Relaxed structures from a DFT study of Mg on Hf's site in HfZrO4 (P21)

They can include metastable forms and reference structures, such as a clean host or a free molecule. Learned potentials proposed many of the starting structures, and made any amorphous part.

A periodic cell (Hf31MgO128Zr32), relaxed in r2SCAN:
192
Lattice="10.1016 -10.1551 -0.0009 -10.1016 -10.1551 0.0009 -10.097 0 -10.5312" pbc="T T T"
Hf -13.972 -15.241 -10.37
Hf -8.933 -15.175 -10.353
Hf -13.978 -10.157 -10.364
Hf -3.875 -10.16 -10.363
Hf -8.92 -10.14 -10.365
O -17.566 -9.283 -10.389
Hf -13.954 -5.052 -10.358
Hf -8.919 -5.074 -10.36
Mg -19.26 -10.317 -10.348
O -7.868 -16.876 -9.755
O -2.868 -11.969 -9.841
O -12.944 -11.938 -9.836
O -7.9 -11.937 -9.835
O -12.934 -6.859 -9.822
O -7.895 -6.889 -9.843
O -2.838 -6.88 -9.835
O -7.904 -1.944 -9.804
O -5.243 -13.955 -9.341
O -10.306 -13.923 -9.316
O -10.291 -8.872 -9.346
O -5.246 -8.881 -9.343
O -15.259 -8.847 -9.307
O -0.203 -8.839 -9.266
O -10.297 -3.82 -9.334
O -5.237 -3.808 -9.334
O -5.208 -16.481 -9.113
O -10.286 -16.446 -9.129
O -0.231 -11.456 -9.117
O -15.32 -11.421 -9.14
O -10.278 -11.399 -9.13
O -5.239 -11.418 -9.123
O -10.275 -6.345 -9.131
O -5.223 -6.346 -9.127
O -7.725 -19.478 -8.905
O -12.992 -14.525 -8.61
O -7.943 -14.455 -8.598
O -2.884 -14.524 -8.604
O -12.966 -9.452 -8.606
O -2.903 -9.461 -8.6
O -7.938 -9.447 -8.604
O -7.954 -4.433 -8.584
Zr -8.972 -17.695 -8.097
Zr -13.945 -12.7 -8.07
Zr -8.918 -12.651 -8.057
Zr -3.856 -12.68 -8.066
Zr -13.923 -7.595 -8.054
Zr -8.907 -7.596 -8.069
Zr -3.852 -7.61 -8.076
Zr -8.899 -2.529 -8.102
Zr -1.15 -10.133 -7.767
Zr -11.288 -15.192 -7.716
Zr -6.255 -15.214 -7.739
Zr -16.215 -10.169 -7.701
Zr -11.266 -10.133 -7.728
Zr -6.224 -10.138 -7.733
Zr -11.261 -5.057 -7.734
Zr -6.225 -5.076 -7.732
O -7.217 -17.047 -7.185
O -12.235 -11.995 -7.194
O -7.209 -11.967 -7.175
O -2.168 -11.975 -7.179
O -12.223 -6.909 -7.184
O -7.192 -6.923 -7.183
O -2.152 -6.892 -7.183
O -7.192 -1.79 -7.183
O -4.876 -13.965 -6.682
O -9.917 -13.938 -6.653
O -9.902 -8.871 -6.676
O -4.858 -8.882 -6.682
O 0.234 -8.872 -6.685
O -9.912 -3.801 -6.665
O -4.862 -3.799 -6.669
O -14.925 -8.881 -6.649
O -9.902 -16.476 -6.475
O -4.851 -16.499 -6.47
O -14.923 -11.415 -6.474
O -4.85 -11.422 -6.466
O 0.204 -11.406 -6.48
O -9.883 -6.336 -6.459
O -4.849 -6.34 -6.453
O -9.887 -11.399 -6.448
O 2.828 -9.397 -6.094
O -7.256 -14.479 -5.965
O -2.197 -14.487 -5.971
O -12.279 -9.414 -5.958
O -2.17 -9.394 -5.969
O -7.246 -4.327 -5.962
O -2.203 -4.33 -5.955
O -7.238 -9.411 -5.932
Hf -6.225 -17.757 -5.453
Hf -6.221 -12.701 -5.451
Hf -1.156 -12.687 -5.456
Hf -11.266 -12.676 -5.426
Hf -11.249 -7.608 -5.428
Hf -6.217 -7.611 -5.43
Hf -1.171 -7.598 -5.44
Hf -6.219 -2.542 -5.439
Hf -8.926 -15.212 -5.081
Hf -3.869 -15.235 -5.106
Hf -3.832 -10.156 -5.135
Hf -13.95 -10.143 -5.072
Hf -8.914 -10.146 -5.08
Hf 1.176 -10.146 -5.119
Hf -8.922 -5.07 -5.09
Hf -3.874 -5.082 -5.082
O -2.84 -17.033 -4.575
O -2.822 -11.949 -4.563
O 2.213 -11.943 -4.574
O 2.208 -6.859 -4.57
O -2.845 -1.793 -4.564
O -7.856 -11.911 -4.521
O -7.878 -6.867 -4.539
O -2.851 -6.89 -4.545
O -5.233 -13.96 -4.078
O -0.187 -13.948 -4.065
O -10.255 -8.875 -4.081
O -5.218 -8.904 -4.101
O -0.197 -8.875 -4.08
O 4.844 -8.885 -4.083
O -5.255 -3.821 -4.066
O -0.195 -3.788 -4.052
O -5.224 -16.5 -3.87
O -0.179 -16.49 -3.856
O -10.277 -11.411 -3.874
O -5.187 -11.449 -3.894
O -0.166 -11.405 -3.874
O 4.874 -11.424 -3.873
O -0.176 -6.335 -3.869
O -5.227 -6.367 -3.833
O 2.174 -9.43 -3.391
O -2.887 -19.589 -3.342
O -7.937 -14.501 -3.342
O -2.883 -14.535 -3.347
O 2.16 -14.528 -3.33
O -2.919 -9.464 -3.327
O -2.894 -4.372 -3.341
O -7.921 -9.448 -3.218
Zr -3.856 -17.755 -2.798
Zr -8.941 -12.655 -2.762
Zr -3.828 -12.716 -2.792
Zr 1.186 -12.674 -2.805
Zr -8.931 -7.594 -2.76
Zr -3.883 -7.635 -2.772
Zr 1.188 -7.603 -2.806
Zr -3.872 -2.534 -2.794
Zr -6.171 -10.248 -2.597
Zr -6.233 -15.225 -2.479
Zr -1.176 -15.222 -2.455
Zr -11.267 -10.145 -2.453
Zr -1.178 -10.142 -2.484
Zr 3.871 -10.142 -2.479
Zr -6.242 -5.086 -2.453
Zr -1.184 -5.065 -2.465
O -2.165 -17.04 -1.914
O -2.14 -11.978 -1.928
O 2.888 -11.975 -1.928
O -7.214 -11.933 -1.887
O -2.165 -6.908 -1.93
O 2.894 -6.911 -1.936
O -2.189 -1.831 -1.918
O -7.22 -6.944 -1.833
O -9.993 -8.83 -1.459
O -4.869 -13.968 -1.417
O 0.18 -13.934 -1.398
O -5.105 -8.902 -1.387
O 0.166 -8.879 -1.419
O 5.23 -8.883 -1.417
O -4.877 -3.81 -1.408
O 0.188 -3.815 -1.398
O -4.857 -16.5 -1.202
O 0.201 -16.469 -1.178
O -9.951 -11.44 -1.247
O -4.836 -11.422 -1.225
O 0.194 -11.4 -1.203
O 5.233 -11.418 -1.202
O -4.83 -6.347 -1.179
O 0.195 -6.344 -1.203
O -2.209 -14.464 -0.702
O 2.849 -14.475 -0.704
O -2.258 -9.372 -0.733
O 2.84 -9.404 -0.722
O 7.893 -9.42 -0.689
O 2.861 -4.354 -0.707
O -2.195 -4.337 -0.707
Hf -1.146 -17.8 -0.164
Hf -6.247 -12.704 -0.162
Hf -1.168 -12.673 -0.17
Hf 3.875 -12.684 -0.169
Hf -1.172 -7.602 -0.175
Hf 3.88 -7.615 -0.179
Hf -1.164 -2.524 -0.171
Hf -6.205 -7.517 -0.053

A periodic cell (Hf31MgO128Zr32, charge +2, atomic moments summing to 1.7 μB), relaxed in r2SCAN:
192
Lattice="10.1016 -10.1551 -0.0009 -10.1016 -10.1551 0.0009 -10.097 0 -10.5312" pbc="T T T"
Hf -8.915 -15.263 -10.372
Hf -13.987 -15.231 -10.356
Hf -13.968 -10.159 -10.361
Hf -8.931 -10.161 -10.359
Hf -3.848 -10.157 -10.369
Hf -8.911 -5.096 -10.355
Hf -13.937 -5.047 -10.359
Mg -19.142 -10.326 -10.099
O -7.852 -16.999 -9.824
O -12.961 -11.962 -9.842
O -7.884 -11.943 -9.832
O -2.829 -11.939 -9.85
O -12.934 -6.87 -9.809
O -7.895 -6.894 -9.825
O -2.866 -6.857 -9.81
O -7.822 -1.871 -9.747
O -15.361 -8.873 -9.376
O -10.284 -13.97 -9.339
O -5.235 -13.95 -9.346
O -10.312 -8.892 -9.31
O -5.235 -8.891 -9.339
O -0.252 -8.873 -9.304
O -10.287 -3.835 -9.335
O -5.241 -3.813 -9.332
O -15.358 -11.424 -9.171
O -5.203 -11.406 -9.154
O -10.275 -16.492 -9.141
O -5.21 -16.486 -9.136
O -0.194 -11.507 -9.072
O -10.289 -11.429 -9.126
O -10.279 -6.365 -9.125
O -5.227 -6.352 -9.121
O -2.876 -9.432 -8.656
O -7.917 -19.585 -8.612
O -12.987 -14.517 -8.612
O -7.944 -14.521 -8.634
O -2.886 -14.522 -8.604
O -13.01 -9.472 -8.595
O -7.955 -9.454 -8.607
O -7.966 -4.426 -8.587
Zr -8.915 -17.808 -8.103
Zr -13.967 -12.691 -8.062
Zr -8.919 -12.693 -8.079
Zr -3.864 -12.684 -8.067
Zr -13.957 -7.615 -8.056
Zr -8.917 -7.616 -8.053
Zr -3.879 -7.62 -8.045
Zr -8.983 -2.598 -8.003
Zr -6.243 -10.165 -7.75
Zr -16.357 -10.12 -7.758
Zr -1.161 -10.145 -7.753
Zr -11.277 -15.229 -7.731
Zr -6.254 -15.231 -7.738
Zr -11.279 -10.152 -7.715
Zr -11.306 -5.111 -7.737
Zr -6.244 -5.085 -7.737
O -7.235 -1.824 -7.267
O -7.209 -17.072 -7.19
O -12.262 -11.99 -7.184
O -7.206 -12 -7.193
O -2.178 -11.978 -7.176
O -12.255 -6.938 -7.161
O -7.198 -6.926 -7.182
O -2.16 -6.906 -7.193
O -9.921 -13.963 -6.669
O -4.88 -13.971 -6.685
O -14.973 -8.886 -6.678
O -4.871 -8.901 -6.69
O 0.199 -8.897 -6.656
O -9.957 -3.839 -6.657
O -4.875 -3.821 -6.679
O -9.915 -8.89 -6.608
O -9.905 -16.499 -6.468
O -4.851 -16.508 -6.472
O -14.966 -11.436 -6.486
O -9.891 -11.426 -6.466
O -4.858 -11.432 -6.474
O -9.905 -6.359 -6.459
O -4.851 -6.361 -6.464
O 0.186 -11.443 -6.45
O -7.264 -14.492 -5.974
O -2.216 -14.503 -5.969
O -7.252 -9.424 -5.972
O -2.198 -9.403 -5.991
O 2.856 -9.437 -5.962
O -7.277 -4.311 -5.99
O -2.202 -4.336 -5.965
O -12.294 -9.424 -5.93
Hf -6.223 -12.713 -5.455
Hf -6.195 -7.637 -5.456
Hf -6.221 -2.549 -5.458
Hf -6.242 -17.773 -5.444
Hf -11.268 -12.705 -5.447
Hf -1.188 -12.701 -5.433
Hf -11.273 -7.631 -5.402
Hf -1.155 -7.614 -5.444
Hf -8.94 -15.236 -5.089
Hf -3.889 -15.242 -5.109
Hf -8.919 -10.157 -5.089
Hf -3.842 -10.167 -5.135
Hf 1.168 -10.16 -5.093
Hf -14.017 -10.149 -5.116
Hf -3.864 -5.1 -5.099
Hf -8.952 -5.048 -5.115
O -2.844 -11.956 -4.564
O 2.193 -11.983 -4.602
O -2.848 -6.899 -4.563
O 2.2 -6.869 -4.553
O -7.866 -6.842 -4.58
O -2.845 -17.037 -4.547
O -7.847 -11.906 -4.515
O -2.808 -1.75 -4.529
O -5.236 -13.964 -4.074
O -0.201 -13.958 -4.069
O -5.211 -8.907 -4.108
O -0.208 -8.886 -4.057
O 4.829 -8.879 -4.068
O -5.254 -3.811 -4.088
O -0.197 -3.802 -4.053
O -5.24 -16.499 -3.868
O -0.173 -16.49 -3.888
O -10.255 -11.449 -3.896
O -5.211 -11.444 -3.883
O -0.175 -11.427 -3.853
O 4.852 -11.428 -3.897
O -10.294 -8.889 -3.904
O -5.222 -6.364 -3.857
O -0.183 -6.343 -3.86
O 2.152 -14.555 -3.352
O -7.878 -9.39 -3.376
O -2.969 -19.618 -3.337
O -7.935 -14.49 -3.341
O -2.886 -14.539 -3.346
O -2.905 -9.48 -3.335
O 2.147 -9.46 -3.342
O -2.908 -4.383 -3.35
Zr -8.816 -7.528 -2.904
Zr -3.89 -17.752 -2.795
Zr -8.923 -12.664 -2.766
Zr -3.823 -12.705 -2.814
Zr 1.177 -12.711 -2.799
Zr -3.844 -7.628 -2.803
Zr 1.174 -7.616 -2.795
Zr -3.925 -2.555 -2.827
Zr -11.443 -10.342 -2.57
Zr -6.171 -10.197 -2.593
Zr -1.21 -15.273 -2.465
Zr -6.251 -15.239 -2.482
Zr -1.175 -10.159 -2.467
Zr 3.866 -10.147 -2.47
Zr -6.228 -5.064 -2.478
Zr -1.185 -5.054 -2.461
O -2.188 -17.067 -1.893
O -2.135 -12.011 -1.925
O 2.901 -12.003 -1.949
O -7.162 -6.885 -1.904
O -2.152 -6.91 -1.925
O 2.886 -6.908 -1.918
O -2.189 -1.921 -1.931
O -7.234 -11.905 -1.837
O -4.863 -13.963 -1.411
O 0.184 -14.043 -1.411
O -5.023 -8.89 -1.413
O 0.173 -8.898 -1.387
O 5.261 -8.889 -1.389
O -4.87 -3.807 -1.413
O 0.196 -3.772 -1.389
O 0.201 -16.689 -1.209
O -4.87 -16.496 -1.193
O 0.202 -11.457 -1.192
O -4.818 -11.413 -1.249
O 5.256 -11.422 -1.221
O -9.958 -11.319 -1.217
O -4.798 -6.328 -1.199
O 0.196 -6.337 -1.202
O -8.776 -8.902 -1.084
O 8.063 -9.416 -0.775
O -2.205 -14.515 -0.697
O 2.855 -14.498 -0.71
O -2.242 -9.389 -0.718
O 2.852 -9.424 -0.707
O -7.543 -9.341 -0.716
O -2.174 -4.343 -0.691
O 2.847 -4.306 -0.7
Hf -6.122 -12.718 -0.211
Hf -1.175 -12.719 -0.163
Hf 3.879 -12.693 -0.179
Hf -1.171 -7.611 -0.168
Hf 3.878 -7.629 -0.165
Hf -1.247 -17.755 -0.066
Hf -6.143 -7.491 -0.139
Hf -1.132 -2.514 -0.15

A periodic cell (Hf31MgO128Zr32, charge -1, atomic moments summing to 0.8 μB), relaxed in r2SCAN:
192
Lattice="10.1016 -10.1551 -0.0009 -10.1016 -10.1551 0.0009 -10.097 0 -10.5312" pbc="T T T"
Hf -13.964 -15.239 -10.362
Hf -8.927 -15.201 -10.356
Hf -3.872 -10.154 -10.36
Hf -13.972 -10.15 -10.368
Hf -8.921 -10.14 -10.363
Hf -13.955 -5.052 -10.363
Hf -8.919 -5.073 -10.357
Mg -19.067 -10.278 -10.279
O -7.868 -16.963 -9.824
O -2.854 -11.956 -9.839
O -12.941 -11.939 -9.829
O -7.899 -11.943 -9.835
O -12.945 -6.866 -9.836
O -7.899 -6.889 -9.84
O -2.836 -6.876 -9.831
O -7.874 -1.913 -9.804
O -15.347 -8.876 -9.377
O -5.24 -13.955 -9.34
O -10.294 -13.934 -9.325
O -10.295 -8.873 -9.339
O -5.25 -8.879 -9.337
O -0.255 -8.849 -9.276
O -10.295 -3.815 -9.336
O -5.233 -3.808 -9.329
O -10.259 -16.47 -9.137
O -5.218 -16.489 -9.127
O -0.209 -11.452 -9.113
O -15.321 -11.415 -9.127
O -10.277 -11.404 -9.129
O -5.239 -11.419 -9.123
O -10.281 -6.344 -9.129
O -5.225 -6.345 -9.126
O -7.891 -19.562 -8.646
O -12.983 -14.52 -8.606
O -7.934 -14.487 -8.607
O -2.89 -14.525 -8.605
O -2.916 -9.466 -8.595
O -12.994 -9.438 -8.615
O -7.944 -9.449 -8.601
O -7.953 -4.418 -8.589
Zr -8.916 -17.794 -8.112
Zr -13.966 -12.68 -8.06
Zr -8.914 -12.665 -8.062
Zr -3.855 -12.676 -8.068
Zr -13.961 -7.602 -8.064
Zr -8.91 -7.598 -8.068
Zr -3.852 -7.612 -8.073
Zr -8.908 -2.519 -8.097
Zr -16.355 -10.146 -7.752
Zr -1.15 -10.13 -7.771
Zr -11.27 -15.22 -7.732
Zr -6.241 -15.221 -7.732
Zr -11.284 -10.135 -7.735
Zr -6.226 -10.136 -7.732
Zr -11.272 -5.054 -7.737
Zr -6.227 -5.069 -7.732
O -7.209 -17.053 -7.19
O -12.249 -11.98 -7.191
O -7.208 -11.972 -7.181
O -2.164 -11.984 -7.183
O -12.253 -6.904 -7.197
O -7.196 -6.917 -7.19
O -2.152 -6.897 -7.19
O -7.206 -1.819 -7.174
O -4.872 -13.954 -6.676
O -9.915 -13.943 -6.663
O -14.976 -8.878 -6.69
O -9.918 -8.874 -6.684
O -4.869 -8.876 -6.673
O 0.208 -8.875 -6.658
O -9.914 -3.799 -6.668
O -4.862 -3.801 -6.667
O -9.902 -16.484 -6.464
O -4.847 -16.491 -6.468
O -14.942 -11.42 -6.459
O -9.897 -11.401 -6.463
O -4.856 -11.414 -6.462
O 0.199 -11.407 -6.47
O -9.901 -6.337 -6.467
O -4.849 -6.339 -6.461
O -7.253 -14.479 -5.964
O -2.197 -14.489 -5.969
O -12.303 -9.403 -5.974
O -2.189 -9.396 -5.974
O 2.853 -9.409 -5.969
O -7.242 -4.334 -5.96
O -2.194 -4.326 -5.962
O -7.248 -9.407 -5.944
Hf -1.165 -12.682 -5.451
Hf -6.225 -17.761 -5.448
Hf -11.269 -12.678 -5.43
Hf -6.225 -12.689 -5.436
Hf -11.271 -7.607 -5.439
Hf -6.221 -7.606 -5.431
Hf -1.161 -7.603 -5.445
Hf -6.218 -2.526 -5.439
Hf -8.928 -15.217 -5.086
Hf -3.875 -15.225 -5.101
Hf -13.976 -10.144 -5.095
Hf -8.926 -10.147 -5.093
Hf -3.852 -10.146 -5.117
Hf 1.173 -10.142 -5.102
Hf -8.926 -5.063 -5.1
Hf -3.869 -5.071 -5.096
O -2.845 -17.023 -4.574
O -2.838 -11.945 -4.564
O 2.206 -11.946 -4.563
O -7.896 -6.864 -4.568
O -2.844 -6.873 -4.566
O 2.207 -6.863 -4.565
O -2.847 -1.794 -4.567
O -7.885 -11.927 -4.55
O -5.24 -13.951 -4.072
O -0.19 -13.944 -4.068
O -10.268 -8.867 -4.096
O -5.232 -8.884 -4.08
O -0.196 -8.869 -4.065
O 4.856 -8.876 -4.08
O -5.245 -3.803 -4.066
O -0.193 -3.783 -4.054
O -5.221 -16.494 -3.863
O -0.188 -16.482 -3.868
O -10.283 -11.401 -3.875
O -5.212 -11.421 -3.869
O -0.177 -11.408 -3.864
O 4.874 -11.416 -3.862
O -5.227 -6.343 -3.856
O -0.178 -6.329 -3.861
O -2.884 -19.591 -3.351
O -7.944 -14.513 -3.335
O -2.887 -14.516 -3.349
O 2.157 -14.524 -3.339
O -7.93 -9.443 -3.273
O -2.894 -9.444 -3.344
O 2.156 -9.439 -3.345
O -2.892 -4.365 -3.343
Zr -3.851 -17.76 -2.795
Zr -3.855 -12.691 -2.796
Zr 1.185 -12.673 -2.803
Zr -8.93 -12.641 -2.762
Zr -8.943 -7.584 -2.785
Zr -3.863 -7.606 -2.8
Zr 1.187 -7.596 -2.802
Zr -3.858 -2.519 -2.792
Zr -6.234 -15.22 -2.475
Zr -1.182 -15.213 -2.458
Zr -6.197 -10.177 -2.504
Zr -1.177 -10.133 -2.473
Zr 3.869 -10.139 -2.475
Zr -6.231 -5.06 -2.471
Zr -1.178 -5.048 -2.46
Zr -11.261 -10.136 -2.448
O -2.167 -17.027 -1.919
O -7.178 -11.996 -1.93
O -2.154 -11.972 -1.923
O 2.892 -11.979 -1.924
O -7.202 -6.926 -1.912
O -2.156 -6.9 -1.926
O 2.898 -6.912 -1.93
O -2.166 -1.825 -1.915
O -10.008 -8.796 -1.482
O -4.858 -13.964 -1.411
O 0.181 -13.934 -1.401
O -4.907 -8.878 -1.416
O 0.18 -8.87 -1.406
O 5.225 -8.879 -1.414
O -4.869 -3.797 -1.409
O 0.195 -3.796 -1.392
O -4.855 -16.497 -1.197
O 0.209 -16.461 -1.198
O -9.912 -11.399 -1.227
O -4.851 -11.409 -1.2
O 0.195 -11.401 -1.201
O 5.238 -11.414 -1.198
O -4.846 -6.326 -1.196
O 0.197 -6.333 -1.2
O -2.202 -14.467 -0.699
O 2.853 -14.483 -0.708
O -7.348 -9.37 -0.693
O -2.21 -9.396 -0.71
O 2.848 -9.41 -0.704
O 7.88 -9.405 -0.699
O 2.866 -4.364 -0.695
O -2.191 -4.327 -0.702
Hf -1.138 -17.793 -0.162
Hf -6.234 -12.706 -0.164
Hf -1.17 -12.676 -0.169
Hf 3.879 -12.686 -0.17
Hf -6.209 -7.551 -0.153
Hf -1.171 -7.601 -0.173
Hf 3.883 -7.61 -0.175
Hf -1.134 -2.489 -0.168

A periodic cell (Hf31MgO128Zr32, charge +1, atomic moments summing to 0.9 μB), relaxed in r2SCAN:
192
Lattice="10.1016 -10.1551 -0.0009 -10.1016 -10.1551 0.0009 -10.097 0 -10.5312" pbc="T T T"
Hf -8.921 -15.26 -10.371
Hf -14.008 -15.204 -10.361
Hf -13.986 -10.163 -10.361
Hf -8.934 -10.156 -10.359
Hf -3.838 -10.15 -10.379
Hf -8.92 -5.079 -10.354
Hf -13.934 -5.042 -10.355
Mg -19.099 -10.395 -10.129
O -2.833 -11.938 -9.851
O -7.852 -16.993 -9.825
O -12.956 -11.953 -9.836
O -7.891 -11.941 -9.835
O -12.941 -6.867 -9.817
O -7.906 -6.896 -9.835
O -2.871 -6.847 -9.816
O -7.902 -1.95 -9.798
O -15.369 -8.871 -9.382
O -10.29 -13.964 -9.34
O -5.239 -13.948 -9.342
O -10.313 -8.887 -9.317
O -5.233 -8.884 -9.347
O -0.249 -8.867 -9.311
O -10.299 -3.833 -9.332
O -5.261 -3.798 -9.324
O -5.205 -11.401 -9.157
O -10.276 -16.486 -9.141
O -5.209 -16.48 -9.133
O -0.219 -11.491 -9.078
O -15.344 -11.413 -9.14
O -10.291 -11.423 -9.127
O -10.284 -6.36 -9.126
O -5.233 -6.344 -9.126
O -2.873 -9.424 -8.66
O -7.931 -19.6 -8.598
O -12.995 -14.513 -8.614
O -7.947 -14.517 -8.635
O -2.885 -14.514 -8.603
O -13.011 -9.457 -8.598
O -7.955 -9.452 -8.608
O -7.966 -4.444 -8.58
Zr -8.913 -17.813 -8.11
Zr -13.98 -12.681 -8.06
Zr -8.92 -12.686 -8.081
Zr -3.86 -12.677 -8.071
Zr -13.955 -7.611 -8.054
Zr -8.917 -7.608 -8.062
Zr -3.88 -7.612 -8.054
Zr -8.907 -2.558 -8.063
Zr -6.238 -10.156 -7.757
Zr -1.149 -10.137 -7.758
Zr -11.282 -15.222 -7.735
Zr -6.252 -15.224 -7.737
Zr -16.373 -10.142 -7.745
Zr -11.285 -10.145 -7.722
Zr -11.282 -5.079 -7.735
Zr -6.237 -5.077 -7.729
O -7.211 -17.063 -7.194
O -12.266 -11.978 -7.179
O -7.203 -11.994 -7.204
O -2.182 -11.965 -7.176
O -12.256 -6.921 -7.168
O -7.198 -6.929 -7.188
O -2.164 -6.898 -7.195
O -7.205 -1.829 -7.178
O -9.924 -13.955 -6.673
O -4.877 -13.962 -6.685
O -14.983 -8.881 -6.684
O -4.871 -8.895 -6.696
O 0.196 -8.88 -6.655
O -9.932 -3.815 -6.664
O -4.869 -3.814 -6.667
O -9.918 -8.881 -6.619
O -9.911 -16.489 -6.47
O -4.852 -16.498 -6.472
O -14.943 -11.433 -6.464
O -9.894 -11.416 -6.474
O -4.86 -11.423 -6.477
O 0.195 -11.422 -6.46
O -4.849 -6.355 -6.466
O -9.902 -6.348 -6.462
O -7.265 -14.486 -5.976
O -2.206 -14.49 -5.971
O -7.249 -9.417 -5.977
O -2.198 -9.394 -5.991
O 2.849 -9.423 -5.95
O -7.259 -4.327 -5.971
O -2.208 -4.324 -5.967
O -12.301 -9.407 -5.939
Hf -11.268 -12.697 -5.455
Hf -6.227 -12.704 -5.458
Hf -6.196 -7.63 -5.461
Hf -6.238 -2.532 -5.45
Hf -6.244 -17.764 -5.447
Hf -1.175 -12.686 -5.445
Hf -11.276 -7.618 -5.41
Hf -1.157 -7.606 -5.447
Hf -8.941 -15.229 -5.091
Hf -3.883 -15.229 -5.111
Hf -3.835 -10.168 -5.136
Hf 1.165 -10.157 -5.092
Hf -14.019 -10.134 -5.116
Hf -8.92 -10.148 -5.097
Hf -3.871 -5.09 -5.099
Hf -8.953 -5.034 -5.122
O -2.844 -17.021 -4.552
O -2.842 -11.955 -4.561
O 2.187 -11.973 -4.558
O -2.849 -6.888 -4.565
O 2.195 -6.863 -4.559
O -7.87 -6.842 -4.584
O -7.86 -11.906 -4.546
O -2.779 -1.708 -4.498
O -5.24 -13.953 -4.077
O -0.204 -13.949 -4.068
O -5.208 -8.9 -4.115
O -0.211 -8.88 -4.06
O 4.822 -8.871 -4.07
O -5.251 -3.809 -4.075
O -0.2 -3.796 -4.058
O -5.24 -16.488 -3.872
O -0.174 -16.482 -3.889
O -10.25 -11.445 -3.912
O -5.204 -11.437 -3.887
O -0.184 -11.42 -3.853
O 4.856 -11.42 -3.889
O -10.296 -8.883 -3.918
O -5.227 -6.359 -3.86
O -0.185 -6.335 -3.861
O -7.882 -9.388 -3.379
O -2.904 -4.372 -3.353
O -2.971 -19.584 -3.345
O -7.94 -14.49 -3.344
O -2.893 -14.533 -3.342
O 2.146 -14.548 -3.348
O -2.907 -9.469 -3.337
O 2.141 -9.454 -3.334
Zr -8.821 -7.527 -2.905
Zr -3.891 -17.738 -2.797
Zr -8.919 -12.653 -2.771
Zr -3.846 -12.704 -2.794
Zr 1.175 -12.701 -2.795
Zr -3.85 -7.62 -2.805
Zr 1.175 -7.609 -2.798
Zr -3.934 -2.555 -2.821
Zr -11.464 -10.367 -2.6
Zr -6.17 -10.197 -2.592
Zr -1.213 -15.265 -2.468
Zr -6.247 -15.225 -2.476
Zr -1.183 -10.152 -2.466
Zr 3.86 -10.14 -2.469
Zr -6.232 -5.056 -2.477
Zr -1.183 -5.046 -2.462
O -2.189 -17.057 -1.897
O -2.152 -11.997 -1.919
O 2.899 -11.998 -1.935
O -7.222 -11.909 -1.904
O -7.163 -6.881 -1.908
O -2.154 -6.905 -1.929
O 2.891 -6.918 -1.929
O -2.204 -1.926 -1.916
O -4.875 -13.957 -1.407
O 0.178 -14.04 -1.407
O -5.015 -8.877 -1.419
O 0.17 -8.891 -1.389
O 5.254 -8.882 -1.397
O -4.873 -3.8 -1.405
O 0.195 -3.763 -1.391
O -9.98 -11.308 -1.255
O 0.197 -16.688 -1.209
O -4.869 -16.491 -1.193
O 0.194 -11.45 -1.193
O -4.858 -11.403 -1.225
O 5.253 -11.415 -1.22
O -4.802 -6.317 -1.201
O 0.193 -6.331 -1.202
O -8.768 -8.916 -1.083
O 8.053 -9.414 -0.787
O -2.214 -14.503 -0.699
O 2.852 -14.494 -0.709
O -2.247 -9.387 -0.715
O 2.849 -9.422 -0.703
O -7.516 -9.331 -0.704
O -2.173 -4.342 -0.692
O 2.853 -4.347 -0.706
Hf -6.245 -12.697 -0.164
Hf -1.184 -12.712 -0.163
Hf 3.878 -12.685 -0.174
Hf -1.176 -7.607 -0.17
Hf 3.873 -7.619 -0.17
Hf -1.254 -17.757 -0.069
Hf -6.144 -7.487 -0.14
Hf -1.12 -2.502 -0.146

A periodic cell (Hf15MgO64Zr16, charge +2, net moment 2 μB), relaxed in HSE06:
96
Lattice="-0.0046 0 10.5321 10.0993 0 5.2652 -0.0023 10.1551 5.266" pbc="T T T"
O 2.165 0.745 1.942
Zr 1.168 2.498 2.457
Zr 3.822 0.031 2.768
O 2.863 3.278 3.349
O 5.25 1.275 3.829
O 0.173 1.25 3.936
O 0.192 6.397 3.857
O 0.169 3.823 4.052
O 2.862 0.726 4.549
Hf 3.893 2.524 5.063
Hf 6.284 0.003 5.378
Hf 1.156 5.107 5.401
Hf 1.171 0.008 5.452
Mg 1.013 10.008 5.743
O 2.215 3.311 5.954
O 7.211 3.285 6.018
O 2.236 8.286 6.048
O 4.91 1.261 6.415
O 4.852 6.345 6.444
O 9.82 1.289 6.558
O 4.863 3.789 6.695
O 2.233 0.798 7.144
O 7.207 0.711 7.169
O 2.131 5.729 7.197
O 7.212 5.827 7.173
Zr 1.264 2.635 7.62
Zr 6.154 7.607 7.703
Zr 6.213 2.522 7.765
Zr 1.093 7.527 7.826
Zr 3.841 5.083 8.042
Zr 8.917 -0.001 8.077
Zr 8.903 5.106 8.074
O 2.846 8.328 8.506
O 2.897 3.292 8.64
O 7.905 3.276 8.622
O 7.861 8.281 8.611
O 5.04 1.266 9.098
O 0.131 6.234 9.136
O 5.207 6.346 9.085
O 0.169 3.611 9.325
O 5.269 3.827 9.333
O 5.22 8.89 9.28
O 0.18 8.835 9.373
O 1.306 1.253 9.463
O 2.498 0.812 9.804
O 7.845 0.788 9.807
O 2.816 5.848 9.8
O 7.931 5.831 9.823
Hf 3.871 7.604 10.327
Hf 8.913 2.551 10.366
Hf 3.92 2.677 10.401
Hf 8.974 7.661 10.377
Hf 6.181 0.022 10.674
Hf 1.158 5.049 10.72
Hf 6.262 5.109 10.683
O 7.266 8.381 11.22
O 2.219 3.33 11.281
O 7.247 3.298 11.27
O 2.252 8.42 11.271
O 4.795 1.293 11.681
O 9.918 6.348 11.723
O 4.877 6.374 11.699
O 9.895 1.27 11.901
O 4.868 3.841 11.931
O 9.912 3.821 11.913
O 4.91 8.898 11.877
O 9.898 8.814 12.031
O 7.125 0.725 12.446
O 7.231 5.808 12.448
O 2.175 5.854 12.429
Zr 6.216 2.566 12.998
Zr 6.273 7.622 12.96
Zr 1.178 7.653 13.017
Zr 3.913 10.114 13.158
Zr 8.862 5.005 13.327
Zr 3.825 5.079 13.313
O 7.867 3.271 13.926
O 7.916 8.325 13.897
O 2.85 8.437 13.931
O 5.221 6.358 14.351
O 5.272 8.905 14.506
O 5.215 3.821 14.586
O 0.12 9.006 14.578
O 8.073 0.752 15.015
O 7.873 5.796 15.093
O 2.829 5.88 15.054
Hf 3.968 7.599 15.532
Hf 8.883 7.577 15.642
Hf 8.848 2.558 15.759
Hf 6.202 5.063 15.971
O 7.265 8.44 16.552
O 9.907 6.349 17.019
O 4.801 8.888 17.119
O 9.909 3.824 17.214
O 9.935 8.857 17.191
Zr 8.745 9.965 18.481
